Relaxed surfaces of GaCu3Hg4 (P4/mmm)

Miller indices refer to the conventional cell with roughly a = 3.0 Å, c = 14.9 Å. A slab's termination, or an adsorbate's site, needn't be the most stable one. Unless it was free, the lattice is the bulk crystal's, which may come from another functional.

A (001) slab (3 Cu, 1 Ga and 4 Hg atoms), relaxed in r2SCAN with the first 2 atoms held:
8
Lattice="3.0179 0 0 0 3.0179 0 0 0 26.954" pbc="T T F"
Hg 0 0 13.244
Cu 1.509 1.509 15.155
Hg 1.509 1.509 7.148
Cu 0 0 8.957
Hg 1.509 1.509 10.72
Ga 0 0 16.598
Cu 1.509 1.509 17.974
Hg 0 0 19.981

A (113) slab (36 Cu, 12 Ga and 48 Hg atoms), relaxed in r2SCAN with the first 36 atoms held:
96
Lattice="8.5359 0 0 2.134 16.6691 0 0 0 25.9618" pbc="T T F"
Hg 4.268 15.637 10.857
Hg 8.536 15.637 10.857
Cu 4.268 10.45 11.011
Cu 8.536 10.45 11.011
Hg 2.134 5.488 11.258
Hg 6.402 5.488 11.258
Ga 2.134 11.752 11.552
Ga 6.402 11.752 11.552
Hg 4.268 1.347 11.846
Hg 8.536 1.347 11.846
Cu 4.268 13.053 12.093
Cu 8.536 13.053 12.093
Hg 4.268 7.867 12.247
Hg 8.536 7.867 12.247
Cu 2.134 3.007 12.537
Cu 6.402 3.007 12.537
Hg 2.134 14.817 12.827
Hg 6.402 14.817 12.827
Cu 2.134 9.631 12.981
Cu 6.402 9.631 12.981
Hg 4.268 4.668 13.228
Hg 8.536 4.668 13.228
Ga 4.268 10.932 13.522
Ga 8.536 10.932 13.522
Hg 2.134 0.527 13.817
Hg 6.402 0.527 13.817
Cu 2.134 12.233 14.063
Cu 6.402 12.233 14.063
Hg 2.134 7.047 14.217
Hg 6.402 7.047 14.217
Cu 4.268 2.188 14.507
Cu 8.536 2.188 14.507
Hg 4.268 13.997 14.797
Hg 8.536 13.997 14.797
Cu 4.268 8.811 14.951
Cu 8.536 8.811 14.951
Hg 8.393 2.432 6.272
Ga 6.625 12.537 7.205
Ga 2.31 12.43 7.43
Cu 8.755 13.956 7.532
Cu 4.481 13.369 7.644
Cu 8.698 11.522 7.725
Hg 2.67 15.214 7.736
Hg 4.256 8.235 7.798
Hg 7.472 6.477 7.914
Hg 6.109 15.378 7.862
Hg 8.734 16.654 8.015
Hg 8.628 9.018 8.149
Hg 1.294 4.628 8.196
Ga 4.449 10.898 8.281
Hg 6.757 3.698 8.505
Hg 4.05 1.482 8.704
Hg 4.169 5.524 8.764
Hg 1.01 1.122 8.915
Cu 6.723 10.906 9.244
Cu 1.993 10.699 9.301
Ga 8.418 12.872 9.733
Cu 3.481 12.681 9.795
Cu 5.791 13.404 9.849
Cu 2.382 3.052 10.078
Hg 2.168 8.194 10.143
Cu 6.503 1.656 10.216
Hg 6.348 8.413 10.227
Cu 4.807 3.517 10.424
Cu 8.521 3.643 10.676
Hg 6.366 3.607 15.317
Hg 2.151 3.471 15.474
Ga 2.068 10.043 15.522
Ga 6.416 10.018 15.51
Cu 4.203 11.499 15.829
Cu 8.44 11.616 15.897
Hg 8.645 5.873 15.951
Hg 2.13 16.622 16.013
Hg 6.384 16.592 15.989
Cu 4.382 2.493 16.932
Cu 8.396 2.552 16.912
Hg 4.082 7.568 17.25
Cu 2.074 11.662 17.339
Cu 8.407 8.109 17.377
Cu 6.245 11.584 17.372
Hg 6.966 14.152 17.449
Hg 9.946 14.257 17.561
Hg 4.181 13.496 17.837
Cu 6.35 3.686 17.94
Cu 6.257 9.122 17.864
Cu 1.982 9.245 17.928
Hg 6.385 0.964 18.036
Cu 2.145 2.597 17.963
Ga 4.146 10.374 18.109
Ga 8.389 10.45 18.096
Hg 6.559 6.371 18.235
Hg 4.256 16.66 18.24
Hg 3.87 4.668 18.296
Hg 1.698 6.697 18.713
Hg 8.792 4.233 18.855
Hg 8.468 12.642 19.833
